Relaxed structures: amorphous Si88K12 oxide

A learned potential made each cell by melting and quenching, and DFT then relaxed it at 0 K.

A cell of the glass, with its volume free (K4O64Si31), relaxed in r2SCAN+rVV10:
99
Lattice="11.3491 0 0 0 11.3491 0 0 0 11.3491" pbc="T T T"
O 11.3 7.451 0.038
K 10.488 4.699 0.444
O 6.776 6.773 0.536
K 2.856 4.331 0.635
Si 9.81 8.078 0.593
O 8.326 9.076 1.063
Si 7.225 3.43 1.267
O 9.251 6.78 1.503
O 10.613 9.324 1.521
O 8.46 2.455 1.614
O 5.766 2.896 1.659
K 1.795 11.056 1.66
Si 7.687 6.455 1.823
O 3.228 2.01 1.924
O 7.608 4.83 1.947
O 0.949 5.101 2.122
Si 9.188 9.847 2.17
O 9.066 0.091 2.334
Si 4.699 1.909 2.421
O 5.312 0.347 2.452
Si 8.866 1.573 2.897
O 7.062 7.028 3.2
O 10.28 2.15 3.433
O 8.919 9.204 3.638
O 5.776 9.284 3.615
Si 0.991 5.31 3.66
Si 5.137 10.749 3.759
O 7.701 1.739 4.012
O 5.014 2.394 3.993
O 3.518 10.63 4.026
Si 6.097 7.807 4.227
O 2.478 5.719 4.273
O 11.285 6.375 4.325
O 4.713 7.002 4.432
O 0.729 3.872 4.483
Si 6.28 1.736 4.79
Si 10.928 2.795 4.765
O 2.467 8.355 4.771
O 10.412 10.895 4.918
O 5.843 0.181 5.021
Si 3.215 6.921 5.063
Si 9.482 9.582 5.088
Si 2.785 9.853 5.262
O 0.313 1.645 5.641
O 9.718 3.443 5.62
K 3.112 3.356 5.728
O 6.765 7.937 5.707
O 10.344 8.398 5.734
O 1.512 10.685 5.739
Si 10.981 6.914 5.825
Si 0.121 0.087 6.011
O 6.367 2.625 6.115
O 8.268 10.029 6.055
O 9.834 5.961 6.479
O 3.809 9.832 6.489
O 3.296 6.608 6.648
O 0.923 6.932 6.745
Si 7.289 8.993 6.817
Si 9.505 4.453 6.866
O 7.976 4.366 7.326
Si 6.587 3.581 7.379
O 5.385 4.674 7.543
O 6.117 9.831 7.547
O 10.923 11.116 7.498
O 1.622 4.686 7.727
Si 2.098 6.316 7.833
Si 4.566 10.045 7.874
O 1.213 2.107 8.048
O 8.155 8.295 7.992
O 10.452 3.932 8.096
Si 0.652 3.638 8.41
O 4.301 0.168 8.545
O 6.54 2.592 8.653
Si 4.856 5.389 8.937
O 3.38 5.943 8.938
O 3.939 8.986 8.933
Si 10.69 10.663 9.04
O 1.271 6.984 9.134
O 5.916 6.51 9.442
O 0.183 9.349 9.403
O 9.118 10.368 9.363
Si 8.332 8.912 9.491
Si 1.128 1.661 9.632
O 11.322 0.567 9.929
O 4.859 4.136 10.023
Si 4.033 0.574 10.105
Si 5.941 2.923 10.11
O 0.741 3.238 10.057
O 6.824 8.904 10.127
O 2.543 1.229 10.245
Si 0.842 8.08 10.204
O 9.218 7.923 10.375
Si 3.67 9.056 10.536
O 5.158 1.597 10.622
Si 6.09 7.559 10.68
O 2.151 8.756 10.939
O 7.192 3.443 10.994
O 3.998 10.587 11.02
O 4.639 8.009 11.266
